Relaxed point defects in SrB2S4 (P21/c)

Each is one defect in a periodic cell, named by the atoms that it adds and removes. Nearby atoms may have rearranged, and its site needn't be the most stable one. Unless it was free, the lattice is the bulk crystal's, which may come from another functional.

One interstitial Sr atom (B24S48Sr13, charge +1, atomic moments summing to 0.3 μB), loosely relaxed in r2SCAN:
85
Lattice="-8.6321 0 5.7087 2.2705 0 11.5153 0 14.204 0" pbc="T T T"
S -1.676 3.669 2.778
S -0.356 10.836 2.929
B -4.666 8.323 3.186
S -3.915 1.565 3.642
S -3.121 7.21 3.582
B -3.316 3.468 3.766
Sr -2.741 12.405 3.832
Sr -0.543 5.807 4.547
B -6.443 10.307 4.642
S 0.511 13.794 4.63
Sr -1.343 1.552 4.708
S -5.804 8.507 4.703
S 0.682 8.46 4.719
B 0.138 10.281 4.74
S -6.45 0.058 4.772
B -4.913 1.202 5.22
S -4.994 11.35 5.328
S -2.738 3.931 5.572
S -8.018 10.464 5.738
S -1.477 10.453 5.778
S -5.631 2.776 5.974
B -5.604 12.987 5.998
S 0.889 2.457 6.176
B 1.043 12.797 6.195
S -3.958 14.126 6.349
S -5 5.699 6.638
B -4.302 3.929 6.695
Sr -3.726 8.569 6.842
Sr -7.899 1.462 7.16
B -7.423 10.969 7.516
S -6.764 12.788 7.493
B -0.955 10.97 7.582
S -0.269 12.781 7.585
S -7.666 7.012 7.689
S -1.152 6.956 7.736
Sr -1.614 1.488 8.158
B 0.386 5.82 8.167
B -6.147 5.872 8.153
S -6.047 9.85 8.225
S 0.421 9.838 8.288
S -3.764 3.508 8.51
S -2.564 10.856 8.626
S -6.825 4.269 8.888
B -6.779 8.265 8.931
S -0.261 4.23 8.965
B -0.295 8.251 8.98
S -5.264 7.132 9.397
S 1.248 7.113 9.383
S -5.847 1.401 9.497
B -5.354 3.25 9.579
B 1.23 3.252 9.676
Sr -4.851 12.634 9.722
S 0.79 1.375 9.798
Sr 1.772 12.669 9.765
Sr -2.676 5.714 10.279
B -2.051 10.332 10.426
S -1.459 8.504 10.467
S -2.084 0.093 10.694
B -6.907 0.961 11.017
S -0.621 11.396 11.146
B -0.487 1.157 11.211
S -6.994 11.139 11.267
S -4.824 3.709 11.389
S 1.749 3.843 11.448
S -3.654 10.455 11.478
S -1.232 2.757 11.838
B -1.295 12.964 11.918
S -0.58 5.749 12.323
S -6.04 13.931 12.31
B 0.115 3.973 12.439
S -7.129 5.542 12.359
S 0.278 14.027 12.443
B -6.414 3.775 12.474
Sr -5.899 8.506 12.575
Sr 0.651 8.609 12.582
Sr -3.701 1.46 13.12
B -3.147 10.959 13.275
S -2.552 12.781 13.335
S -3.271 7.116 13.41
B -1.737 5.993 13.83
S -1.705 9.901 13.961
S -5.833 3.405 14.284
S -4.73 10.77 14.354
S -2.473 4.436 14.559
Sr -4.766 5.733 16.011

One interstitial B atom (B25S48Sr12, charge +3), loosely relaxed in r2SCAN:
85
Lattice="-8.6321 0 5.7087 2.2705 0 11.5153 0 14.204 0" pbc="T T T"
S -3.933 9.949 2.61
S -0.448 10.753 2.826
S -1.611 3.413 2.863
S -4.641 4.339 3.213
B -4.605 8.318 3.281
S -3.061 7.207 3.712
S -3.887 1.454 3.825
Sr -2.495 12.782 3.766
B -3.208 3.289 3.906
Sr -0.386 5.643 4.633
B 0.084 10.308 4.617
S 0.76 8.521 4.741
B -6.472 10.237 4.73
S -5.77 8.51 4.798
S -6.579 0.146 4.907
S -0.071 0.187 4.873
B -5.272 1.473 4.967
S -5.009 11.555 5.385
S -1.556 10.419 5.588
S -2.659 3.726 5.704
S -8.035 10.499 5.737
S 0.848 2.831 6.11
B 0.724 13.036 6.079
B -5.759 13.152 6.166
S -5.627 2.615 6.255
S -5.023 5.579 6.601
B -4.235 3.856 6.764
Sr -3.677 8.209 6.835
B -3.804 11.814 6.823
S -3.965 13.626 6.888
B -1.125 11 7.351
Sr -1.466 1.587 7.523
B -7.483 10.949 7.526
S -0.518 12.804 7.521
Sr -8.069 1.508 7.594
S -6.93 12.814 7.617
S -7.639 7.004 7.708
S -1.106 6.972 7.81
B -6.113 5.859 8.146
S -2.941 10.842 8.102
S -6.058 9.874 8.197
S 0.237 9.973 8.235
B 0.47 5.921 8.297
S -3.715 3.443 8.58
S -6.769 4.273 8.92
B -6.74 8.266 8.927
S -0.188 4.334 9.041
B -0.352 8.355 8.96
S -5.219 7.12 9.357
S 1.222 7.339 9.51
S -5.879 1.417 9.635
S 0.595 1.407 9.638
B -5.319 3.261 9.644
Sr 1.631 12.738 9.637
B 1.23 3.226 9.709
Sr -4.86 12.728 9.904
S -1.708 8.52 10.342
Sr -2.599 5.57 10.435
S -2.15 0.07 10.674
B -1.999 10.17 10.996
B -7.112 1.238 11.085
B -0.581 1.181 11.116
S -7.2 11.444 11.08
S -0.697 11.391 11.149
S -4.79 3.775 11.443
S 1.771 3.704 11.513
S -3.669 10.451 11.672
S -1.256 2.758 11.869
B -1.353 13.015 11.927
S 0.264 14.04 12.318
S -6.354 14.096 12.333
B -6.364 3.887 12.543
S -6.958 5.719 12.545
S -0.5 5.673 12.501
B 0.156 3.863 12.557
Sr 0.632 8.483 12.595
Sr -5.936 8.593 12.675
Sr -3.671 1.512 13.078
S -2.518 12.825 13.427
S -3.187 7.078 13.54
B -3.104 11.006 13.454
B -1.663 5.922 14.001
S -5.816 3.357 14.332
S -4.68 10.865 14.514
Sr -4.809 5.702 16.008

One interstitial B atom (B25S48Sr12, charge +2, atomic moments summing to 0.5 μB), loosely relaxed in r2SCAN:
85
Lattice="-8.6321 0 5.7087 2.2705 0 11.5153 0 14.204 0" pbc="T T T"
S -1.618 3.408 2.848
S -0.462 10.737 2.846
S -4.638 4.356 3.207
B -4.607 8.326 3.287
S -3.052 7.216 3.705
S -3.906 1.462 3.797
B -3.217 3.286 3.889
Sr -2.554 12.721 3.977
Sr -0.396 5.636 4.631
B 0.085 10.271 4.631
S 0.778 8.492 4.739
S -5.763 8.531 4.804
B -6.449 10.285 4.764
S -6.608 0.174 4.898
S -0.058 0.166 4.863
B -5.282 1.478 4.955
S -5.028 11.591 5.387
S -1.533 10.365 5.611
S -2.653 3.708 5.689
S -8.053 10.482 5.739
S 0.85 2.816 6.118
B 0.741 13.016 6.077
S -5.638 2.645 6.23
B -5.78 13.175 6.183
S -4.974 5.605 6.609
B -4.228 3.861 6.751
Sr -3.674 8.279 6.851
S -4.023 13.705 6.885
B -3.909 11.845 6.957
B -1.118 10.967 7.368
Sr -1.515 1.509 7.483
B -7.507 10.941 7.53
S -0.504 12.781 7.506
Sr -8.089 1.477 7.596
S -6.987 12.811 7.598
S -7.631 6.988 7.703
S -1.1 6.985 7.817
B -6.089 5.866 8.141
S -2.906 10.884 8.129
S -6.062 9.869 8.192
S 0.273 9.958 8.248
B 0.475 5.929 8.293
S -3.713 3.424 8.566
S -6.751 4.278 8.912
B -6.735 8.263 8.922
S -0.19 4.341 9.025
B -0.325 8.353 8.979
S -5.2 7.128 9.352
S 1.245 7.319 9.52
S -5.884 1.414 9.635
S 0.567 1.415 9.604
B -5.315 3.249 9.639
Sr 1.642 12.741 9.642
B 1.221 3.225 9.688
Sr -4.857 12.686 9.739
Sr -2.596 5.573 10.413
S -1.676 8.524 10.369
S -2.158 0.064 10.666
B -1.994 10.192 10.978
B -7.109 1.224 11.087
B -0.59 1.178 11.099
S -7.192 11.422 11.073
S -0.686 11.403 11.152
S -4.785 3.765 11.44
S 1.757 3.693 11.498
S -3.658 10.483 11.668
S -1.264 2.764 11.851
B -1.34 13.029 11.932
S -6.337 14.081 12.324
S 0.262 14.066 12.308
B -6.361 3.883 12.541
B 0.145 3.865 12.544
S -6.957 5.715 12.537
S -0.5 5.683 12.492
Sr 0.637 8.492 12.59
Sr -5.916 8.606 12.694
Sr -3.686 1.47 13.064
S -3.195 7.08 13.549
B -3.095 11.02 13.46
S -2.471 12.826 13.453
B -1.658 5.937 13.998
S -1.659 9.941 14.11
S -5.811 3.364 14.331
S -4.668 10.874 14.524
Sr -4.794 5.719 16.032

S in place of one Sr atom (B24S49Sr11, charge +2), loosely relaxed in r2SCAN:
84
Lattice="-8.6321 0 5.7087 2.2705 0 11.5153 0 14.204 0" pbc="T T T"
Sr -1.668 8.54 1.119
S -1.583 3.342 2.917
S -0.504 10.776 2.909
B -4.695 8.278 3.201
S -4.634 4.305 3.255
S -3.124 7.223 3.708
S -3.848 1.418 3.883
B -3.203 3.247 3.933
Sr -2.699 12.721 3.857
Sr -0.561 5.679 4.702
S -5.899 8.464 4.667
B -6.519 10.275 4.651
B 0.05 10.347 4.722
S 0.71 8.54 4.812
S -6.421 14.16 4.776
S -0.161 0.065 4.872
B -4.948 1.007 5.371
S -5.065 11.303 5.363
S -2.724 3.659 5.781
S -8.095 10.384 5.75
S -1.536 10.553 5.781
S 0.714 2.826 6.021
B -5.73 12.894 6.102
B 0.789 13.062 6.08
S -5.685 2.625 6.172
S -5.008 5.651 6.647
S -4.129 13.969 6.591
Sr -3.75 8.597 6.783
B -4.278 3.92 6.854
S -7.112 1.993 7.518
B -7.553 10.95 7.528
S -7.009 12.773 7.495
Sr -1.51 1.4 7.565
B -0.985 11.009 7.587
S -0.236 12.797 7.684
S -1.154 6.96 7.776
S -7.595 7.106 7.761
B 0.412 5.87 8.25
B -6.044 6.031 8.197
S -6.107 9.947 8.264
S 0.38 9.87 8.281
S -3.744 3.483 8.624
S -2.61 10.842 8.613
S -0.259 4.284 9.007
B -0.321 8.278 8.993
B -6.76 8.352 9.019
S -6.72 4.551 9.123
S -6.067 1.549 9.319
S -5.134 7.299 9.374
S 1.232 7.186 9.469
B -5.342 3.362 9.65
Sr -4.85 12.694 9.613
S 0.573 1.403 9.684
B 1.178 3.222 9.726
Sr 1.7 12.761 10.016
B -2.135 10.318 10.426
Sr -2.573 5.662 10.462
S -1.483 8.512 10.488
S -2.237 0.136 10.624
B -7.351 1.239 10.933
S -7.165 11.445 11.093
S -0.742 11.408 11.131
B -0.629 1.166 11.152
S -4.836 3.596 11.467
S 1.755 3.723 11.501
S -3.749 10.454 11.473
B -1.412 13.018 11.845
S -1.263 2.757 11.932
S -6.277 0.054 12.012
S 0.12 14.05 12.38
B -6.452 3.807 12.506
S -7.015 5.647 12.479
B 0.186 3.81 12.622
S -0.458 5.632 12.563
Sr -5.866 8.546 12.65
Sr -3.656 1.409 13.241
B -3.221 10.949 13.285
S -2.607 12.756 13.327
S -3.217 6.953 13.48
B -1.666 5.883 14.021
S -1.782 9.876 13.971
S -5.891 3.319 14.299
S -4.801 10.823 14.387
Sr -4.833 5.67 15.993

S in place of one Sr atom (B24S49Sr11, charge -2), loosely relaxed in r2SCAN:
84
Lattice="-8.6321 0 5.7087 2.2705 0 11.5153 0 14.204 0" pbc="T T T"
Sr -1.666 8.611 1.107
S -1.589 3.452 2.859
S -0.484 10.863 2.919
S -4.6 4.366 3.248
B -4.696 8.269 3.219
S -3.083 7.231 3.646
S -3.743 1.497 3.896
B -3.144 3.319 3.928
Sr -2.679 12.844 3.918
Sr -0.408 5.617 4.598
S -6.278 0.006 4.681
Sr -6.921 5.491 4.703
S -5.87 8.466 4.718
B -6.479 10.298 4.678
B 0.061 10.403 4.738
S 0.647 8.559 4.77
S -0.062 0.024 4.999
B -4.949 1.242 5.358
S -5.011 11.33 5.381
S -2.583 3.784 5.734
S -8.077 10.444 5.749
S -1.527 10.616 5.804
S -5.626 2.827 6.113
S 0.795 2.782 6.085
B -5.662 12.973 6.052
B 0.826 13.032 6.246
S -8.51 1.815 6.317
S -4.121 14.071 6.591
B -4.194 3.868 6.775
S -4.795 5.719 6.775
Sr -3.757 8.652 6.829
Sr -1.579 1.374 7.387
S -6.977 12.835 7.447
B -7.519 11.008 7.528
B -0.978 11.003 7.646
S -7.584 7.039 7.769
S -1.139 6.975 7.788
S -0.227 12.766 7.82
B 0.46 5.923 8.239
B -5.994 5.959 8.248
S 0.381 9.838 8.309
S -6.107 9.941 8.26
S -3.705 3.343 8.598
S -2.622 10.838 8.648
S -6.694 4.393 8.954
S -0.25 4.364 8.997
B -0.315 8.266 9.027
B -6.779 8.352 9.003
S -6.103 1.446 9.457
S 1.293 7.208 9.475
S -5.177 7.311 9.46
S 0.37 1.437 9.588
B -5.353 3.187 9.613
B 1.097 3.203 9.636
Sr -4.916 12.848 9.643
Sr 1.827 13.087 10.191
Sr -2.649 5.587 10.377
S -1.504 8.487 10.511
B -2.12 10.32 10.453
S -2.316 0.096 10.65
B -7.149 1.201 11.006
B -0.736 1.174 11.136
S -0.72 11.415 11.134
S -7.135 11.436 11.166
S -4.809 3.628 11.459
S 1.658 3.553 11.496
S -3.74 10.495 11.49
S -1.369 2.783 11.899
B -1.458 12.983 11.864
S -6.249 14.165 12.286
S -0.504 5.671 12.446
S 0.017 14.077 12.37
B -6.407 3.828 12.507
S -6.99 5.674 12.468
B 0.064 3.836 12.607
Sr -5.905 8.593 12.611
Sr -3.647 1.404 13.309
B -3.216 10.944 13.316
S -2.581 12.736 13.373
S -3.264 6.964 13.515
B -1.665 5.92 13.959
S -1.782 9.855 13.982
S -5.903 3.338 14.33
S -4.79 10.813 14.418

S in place of one Sr atom (B24S49Sr11, charge -4), relaxed in r2SCAN:
84
Lattice="-8.6321 0 5.7087 2.2705 0 11.5153 0 14.204 0" pbc="T T T"
S -0.465 0.798 2.077
S -1.587 3.691 2.877
S -0.345 10.869 2.871
B -4.735 8.304 3.137
S -4.61 4.445 3.272
S -3.098 7.318 3.607
Sr -2.167 13.296 3.553
S -3.72 1.593 3.825
B -3.129 3.415 3.916
B -6.472 10.315 4.582
S -6.2 0.033 4.653
Sr -6.966 5.537 4.698
Sr -0.398 5.645 4.66
S -5.892 8.473 4.654
S 0.655 8.562 4.749
B 0.118 10.436 4.728
S 0.02 0.006 5.18
S -4.924 11.307 5.159
B -4.853 1.232 5.318
S -8.016 10.474 5.737
S -1.492 10.689 5.724
S -2.599 3.765 5.761
B -5.461 12.921 5.96
S -5.63 2.745 6.124
S 0.85 2.756 6.124
B 0.881 13.014 6.392
S -3.963 14.06 6.461
Sr -3.71 8.648 6.64
B -4.229 3.841 6.779
S -4.841 5.69 6.772
B -7.357 10.933 7.5
S -6.608 12.696 7.485
Sr -1.441 1.326 7.557
B -0.982 10.993 7.598
S -1.181 6.871 7.729
S -7.623 6.969 7.788
S -0.175 12.699 7.929
B 0.418 5.834 8.228
S -6.024 9.799 8.227
S 0.339 9.759 8.238
B -6.025 5.886 8.264
S -2.68 10.768 8.51
S -3.707 3.334 8.594
S -6.714 4.315 8.967
S -0.248 4.252 8.965
B -0.357 8.205 8.953
B -6.769 8.267 8.993
S -6.02 1.395 9.527
S 1.216 7.146 9.466
S -5.207 7.196 9.495
B -5.335 3.152 9.636
S 0.59 1.406 9.781
B 1.189 3.246 9.756
Sr -4.807 12.833 9.847
B -2.227 10.242 10.326
S -2.409 0.316 10.404
Sr -2.63 5.552 10.35
S -1.529 8.449 10.431
S -0.932 11.451 10.978
B -7.07 1.158 11.079
B -0.765 1.243 11.127
S -7.084 11.43 11.218
S -3.87 10.254 11.342
Sr 2.091 13.476 11.369
S -4.776 3.641 11.476
S 1.726 3.823 11.49
B -1.824 12.987 11.59
S -1.308 2.885 11.892
S -0.557 5.772 12.426
S -0.491 14.025 12.382
S -6.191 14.174 12.37
B -6.367 3.805 12.539
S -6.977 5.641 12.494
B 0.157 3.961 12.568
Sr -5.954 8.515 12.615
Sr 0.571 8.672 12.558
S -2.99 12.675 13.03
B -3.383 10.84 13.147
Sr -3.581 1.393 13.285
S -3.32 6.969 13.477
S -1.861 9.864 13.825
B -1.699 5.976 13.939
S -4.886 10.725 14.338
S -5.841 3.349 14.363

S in place of one Sr atom (B24S49Sr11, charge +1, atomic moments summing to 0.7 μB), loosely relaxed in r2SCAN:
84
Lattice="-8.6321 0 5.7087 2.2705 0 11.5153 0 14.204 0" pbc="T T T"
Sr -1.681 8.556 1.112
S -1.583 3.357 2.917
S -0.496 10.768 2.901
B -4.7 8.278 3.208
S -4.636 4.308 3.259
S -3.124 7.223 3.706
Sr -2.709 12.706 3.842
S -3.844 1.42 3.879
B -3.201 3.249 3.933
Sr -0.561 5.688 4.691
S -5.897 8.465 4.679
B -6.509 10.282 4.654
B 0.058 10.358 4.718
S 0.704 8.541 4.809
S -6.439 14.179 4.785
S -0.167 0.074 4.886
B -4.952 1.013 5.361
S -5.057 11.319 5.359
S -8.087 10.386 5.749
S -2.717 3.658 5.783
S -1.529 10.564 5.777
S 0.719 2.829 6.025
B -5.739 12.899 6.102
B 0.788 13.06 6.09
S -5.681 2.628 6.174
S -4.999 5.656 6.65
S -4.132 13.977 6.586
Sr -3.763 8.627 6.785
B -4.273 3.922 6.854
S -7.104 1.979 7.522
B -7.537 10.942 7.53
S -7.021 12.772 7.492
Sr -1.509 1.394 7.567
B -0.975 11.002 7.587
S -0.243 12.8 7.689
S -1.157 6.957 7.774
S -7.612 7.084 7.775
B 0.412 5.872 8.245
B -6.048 6.021 8.197
S -6.094 9.926 8.26
S 0.391 9.861 8.277
S -3.741 3.48 8.624
S -2.603 10.836 8.611
S -0.26 4.285 8.996
B -6.763 8.345 9.017
B -0.32 8.281 8.991
S -6.714 4.537 9.118
S -6.059 1.535 9.326
S -5.14 7.284 9.381
S 1.235 7.185 9.468
Sr -4.871 12.654 9.6
S 0.567 1.401 9.679
B 1.172 3.222 9.723
B -5.339 3.355 9.653
Sr 1.689 12.752 10.017
B -2.125 10.325 10.426
Sr -2.557 5.65 10.463
S -1.487 8.511 10.482
S -2.243 0.135 10.63
B -7.349 1.237 10.943
S -0.733 11.413 11.138
S -7.16 11.46 11.087
B -0.635 1.167 11.152
S -4.832 3.589 11.47
S 1.752 3.716 11.498
S -3.742 10.464 11.471
S -1.27 2.765 11.918
B -1.413 13.012 11.857
S -6.275 0.054 12.021
S 0.124 14.05 12.375
B -6.447 3.813 12.51
S -7.015 5.652 12.473
B 0.181 3.817 12.616
S -0.46 5.643 12.56
Sr -5.881 8.568 12.642
Sr -3.637 1.408 13.241
B -3.216 10.948 13.288
S -2.615 12.761 13.33
S -3.234 6.95 13.49
B -1.672 5.885 14.017
S -1.781 9.869 13.975
S -5.89 3.321 14.302
S -4.797 10.815 14.387
Sr -4.833 5.671 16.008

S in place of one Sr atom (B24S49Sr11, charge -1, atomic moments summing to 0.7 μB), loosely relaxed in r2SCAN:
84
Lattice="-8.6321 0 5.7087 2.2705 0 11.5153 0 14.204 0" pbc="T T T"
Sr -1.643 8.604 1.122
S -1.622 3.408 2.881
S -0.485 10.852 2.925
S -4.631 4.371 3.214
B -4.658 8.298 3.223
S -3.071 7.226 3.651
S -3.84 1.475 3.827
B -3.215 3.287 3.907
Sr -2.669 12.837 3.933
Sr -6.922 5.634 4.59
Sr -0.435 5.591 4.625
S -5.827 8.496 4.722
B -6.454 10.315 4.691
B 0.057 10.381 4.739
S -6.379 14.173 4.681
S 0.651 8.541 4.782
S -0.093 0.042 5.007
B -5.029 1.19 5.297
S -5.003 11.351 5.406
S -2.681 3.708 5.729
S -8.053 10.434 5.761
S -1.536 10.581 5.804
S -5.722 2.826 5.99
S 0.779 2.789 6.107
B -5.703 12.97 6.073
B 0.8 13.025 6.224
S -8.286 2.032 6.471
S -4.181 14.126 6.564
S -4.856 5.702 6.745
B -4.285 3.861 6.782
Sr -3.754 8.635 6.866
Sr -1.55 1.386 7.469
B -7.515 11.007 7.547
S -6.977 12.834 7.492
B -0.991 10.987 7.635
S -7.601 7.043 7.769
S -1.129 6.961 7.822
S -0.276 12.766 7.785
B -6.033 5.947 8.239
B 0.469 5.908 8.259
S 0.386 9.844 8.308
S -6.105 9.935 8.277
S -3.771 3.325 8.567
S -2.618 10.838 8.66
S -6.741 4.379 8.942
S -0.22 4.339 9.039
B -6.784 8.343 9.008
B -0.303 8.27 9.044
S -5.191 7.276 9.45
S -6.124 1.44 9.471
S 1.304 7.204 9.483
S 0.497 1.411 9.62
B -5.397 3.191 9.612
B 1.158 3.191 9.646
Sr -4.921 12.83 9.661
Sr 1.767 12.857 10.029
Sr -2.649 5.589 10.366
S -1.485 8.498 10.529
B -2.101 10.33 10.462
S -2.234 0.101 10.641
B -7.176 1.205 11.018
B -0.666 1.174 11.139
S -0.683 11.409 11.147
S -7.145 11.432 11.162
S -4.827 3.644 11.44
S 1.697 3.64 11.521
S -3.71 10.515 11.507
S -1.34 2.779 11.874
B -1.379 12.997 11.871
S -6.274 14.154 12.283
S 0.138 14.083 12.354
B -6.413 3.839 12.507
S -6.998 5.679 12.472
S -0.502 5.664 12.453
B 0.057 3.837 12.639
Sr -5.902 8.608 12.591
Sr -3.679 1.399 13.245
B -3.172 10.97 13.322
S -2.532 12.77 13.369
S -3.238 7.005 13.506
B -1.663 5.929 13.963
S -1.739 9.889 13.999
S -5.866 3.361 14.329
S -4.751 10.824 14.419

S in place of one Sr atom (B24S49Sr11, charge -3, atomic moments summing to 0.6 μB), loosely relaxed in r2SCAN:
84
Lattice="-8.6321 0 5.7087 2.2705 0 11.5153 0 14.204 0" pbc="T T T"
Sr -1.562 8.605 1.163
S -0.556 13.653 1.342
S -1.651 3.352 2.749
S -0.346 10.747 2.969
S -4.613 4.39 3.224
B -4.655 8.304 3.226
Sr -2.346 12.914 3.551
S -3.062 7.256 3.687
S -3.819 1.479 3.912
B -3.189 3.283 3.877
Sr -0.424 5.507 4.539
Sr -6.974 5.474 4.7
S -5.816 8.476 4.729
B -6.402 10.306 4.701
S -6.391 0.015 4.817
B 0.151 10.337 4.789
S 0.735 8.494 4.863
S -0.029 0.019 5.016
S -4.922 11.366 5.307
B -4.995 1.209 5.392
S -2.636 3.752 5.693
S -7.971 10.444 5.805
S -1.464 10.601 5.801
S -5.693 2.796 6.126
S 0.79 2.782 6.067
B -5.599 12.951 6.101
B 0.853 13.035 6.261
S -4.112 14.1 6.603
S -4.825 5.711 6.744
B -4.251 3.855 6.754
Sr -3.693 8.651 6.804
Sr -1.579 1.373 7.401
B -7.376 10.917 7.595
B -0.942 11.009 7.64
S -6.691 12.681 7.629
S -7.586 7.007 7.817
S -1.125 7.058 7.813
S -0.243 12.785 7.804
B -5.991 5.916 8.245
B 0.449 5.942 8.202
S -6.007 9.816 8.321
S 0.448 9.884 8.326
S -3.717 3.363 8.573
S -2.58 10.837 8.646
S -6.704 4.349 8.922
S -0.27 4.37 8.899
B -6.721 8.263 9.069
B -0.255 8.319 9.054
S -6.084 1.426 9.461
S -5.138 7.194 9.494
S 1.307 7.196 9.47
S 0.385 1.47 9.629
B -5.352 3.175 9.602
B 1.106 3.266 9.658
Sr -4.832 12.858 9.757
Sr 1.83 12.933 10.111
Sr -2.578 5.641 10.351
S -2.465 0.256 10.458
B -2.06 10.415 10.467
S -1.385 8.601 10.566
B -7.132 1.197 11.004
B -0.958 1.406 11.001
S -7.074 11.429 11.212
S -0.742 11.63 11.157
S -4.821 3.659 11.433
S 1.664 3.729 11.425
S -3.705 10.468 11.484
S -1.474 3.088 11.689
B -1.648 13.182 11.808
S -6.242 14.191 12.324
S -7.007 5.689 12.424
S -0.559 0.336 12.501
B -6.418 3.842 12.483
B 0.092 3.917 12.49
S -0.461 5.776 12.496
Sr -5.839 8.548 12.661
Sr -3.567 1.468 13.245
B -3.212 10.943 13.302
S -2.699 12.771 13.328
S -3.241 7.006 13.521
B -1.653 5.954 13.973
S -1.737 9.885 13.963
S -5.911 3.353 14.297
S -4.766 10.766 14.429

S in place of one B atom (B23S49Sr12, charge +3), loosely relaxed in r2SCAN:
84
Lattice="-8.6321 0 5.7087 2.2705 0 11.5153 0 14.204 0" pbc="T T T"
S -1.597 3.314 2.818
S -0.547 10.747 2.826
S -4.595 4.303 3.197
B -4.626 8.29 3.231
S -3.059 7.212 3.688
S -3.827 1.39 3.848
Sr -2.889 12.78 3.847
B -3.195 3.2 3.891
Sr -0.554 5.505 4.599
S -5.819 8.463 4.721
B -6.434 10.267 4.694
S 0.173 10.388 4.747
S -6.558 0.026 4.864
S 0.752 8.41 4.884
S -0.172 0.124 4.97
B -5.019 1.156 5.317
S -5.034 11.354 5.417
S -2.697 3.688 5.705
S -8.047 10.381 5.786
S -1.625 10.55 5.779
S -5.706 2.738 6.04
S 0.749 2.823 6.069
B -5.729 12.967 6.108
B 0.557 13.336 6.38
S -4.156 14.054 6.548
B -4.308 3.832 6.748
S -4.954 5.641 6.695
Sr -3.818 8.404 6.897
Sr -8.075 1.463 7.316
B -7.49 10.937 7.534
Sr -1.593 1.581 7.592
B -1.018 11 7.622
S -6.935 12.754 7.605
S -1.122 7.011 7.724
S -7.631 7.044 7.787
S -0.547 12.858 7.781
B -6.106 5.863 8.198
B 0.424 5.903 8.193
S 0.421 9.918 8.203
S -6.12 9.935 8.408
S -3.789 3.374 8.562
S -2.641 10.716 8.576
S -6.807 4.283 8.911
S -0.246 4.311 8.943
B -0.28 8.299 8.943
B -6.731 8.245 8.984
S 1.267 7.201 9.432
Sr -4.57 12.813 9.423
S -6.036 1.375 9.547
S -5.239 7.142 9.456
S 0.581 1.396 9.641
B -5.385 3.21 9.605
B 1.175 3.231 9.65
Sr 1.684 12.653 9.848
Sr -2.569 5.571 10.384
S -1.457 8.499 10.44
B -2.129 10.283 10.439
S -2.234 0.161 10.65
B -7.259 1.282 10.951
B -0.625 1.189 11.102
S -0.752 11.418 11.113
S -4.834 3.684 11.396
S 1.737 3.73 11.441
S -3.747 10.421 11.479
S -1.269 2.796 11.819
B -1.442 13.009 11.848
S -6.407 12.5 11.863
S 0.152 14.052 12.344
S -7.035 5.689 12.403
B 0.156 3.842 12.532
B -6.411 3.868 12.46
S -0.46 5.651 12.497
Sr 0.598 8.425 12.527
S -6.49 0.254 12.562
Sr -5.69 8.391 12.775
Sr -3.568 1.597 13.249
B -3.188 10.928 13.296
S -2.686 12.78 13.281
S -3.171 6.977 13.505
B -1.625 5.885 13.983
S -1.716 9.89 13.976
S -5.882 3.375 14.255
S -4.744 10.763 14.434
Sr -4.702 5.576 16.045

S in place of one B atom (B23S49Sr12, charge +1), loosely relaxed in r2SCAN:
84
Lattice="-8.6321 0 5.7087 2.2705 0 11.5153 0 14.204 0" pbc="T T T"
S -1.568 3.325 2.823
S -0.632 10.959 2.887
S -4.569 4.324 3.164
B -4.688 8.294 3.299
S -3.085 7.242 3.732
S -3.87 1.405 3.787
B -3.189 3.199 3.862
Sr -2.831 12.814 3.975
Sr -0.443 5.426 4.72
B -6.521 10.318 4.721
B -0.152 10.555 4.723
S -6.59 0.054 4.842
S -5.884 8.502 4.799
S 0.193 8.674 4.848
S -0.123 0.138 4.942
B -5.032 1.164 5.292
S -5.116 11.374 5.457
S -2.675 3.635 5.673
S -8.15 10.502 5.765
S -1.716 10.654 5.812
S -5.71 2.747 6.011
S 0.835 2.818 6.08
B -5.761 13.014 6.11
B 0.71 13.072 6.181
S -4.191 14.088 6.538
S -4.968 5.614 6.57
B -4.288 3.814 6.707
Sr -3.675 8.37 6.882
Sr -8.051 1.478 7.393
Sr -1.525 1.47 7.497
B -7.686 11.107 7.523
B -1.108 11.028 7.624
S -6.927 12.844 7.628
S -1.039 6.977 7.722
S -0.444 12.828 7.694
S -7.528 6.993 7.951
B 0.537 5.933 8.196
S 0.329 9.919 8.247
B -5.744 5.869 8.29
S -6.223 10.058 8.265
S -3.726 3.316 8.503
S -2.705 10.81 8.671
S -0.138 4.326 8.916
S -6.65 4.35 8.962
B -0.297 8.305 8.988
S -6.861 8.401 9.241
S -4.574 6.862 9.335
S 1.312 7.26 9.434
S -6 1.401 9.539
S 0.583 1.418 9.619
B -5.294 3.187 9.609
B 1.236 3.225 9.648
Sr 1.657 12.737 9.767
Sr -4.812 12.817 9.81
Sr -2.443 5.408 10.429
S -1.49 8.486 10.469
B -2.138 10.301 10.459
S -2.184 0.127 10.652
B -7.162 1.21 11.043
B -0.599 1.2 11.102
S -0.722 11.399 11.148
S -7.278 11.477 11.116
S -4.737 3.615 11.42
S 1.774 3.732 11.451
S -3.735 10.446 11.54
S -1.25 2.803 11.847
B -1.385 13.001 11.879
S -6.338 14.136 12.309
S 0.194 14.079 12.333
S -6.885 5.698 12.434
B -6.325 3.839 12.47
B 0.19 3.867 12.541
S -0.363 5.711 12.563
Sr -5.911 8.582 12.594
Sr 0.513 8.652 12.634
Sr -3.659 1.432 13.199
B -3.196 10.947 13.346
S -2.6 12.776 13.344
S -3.193 7.018 13.545
B -1.612 5.933 14.002
S -1.772 9.909 14.08
S -5.808 3.326 14.273
S -4.788 10.793 14.425
Sr -4.697 5.596 15.913
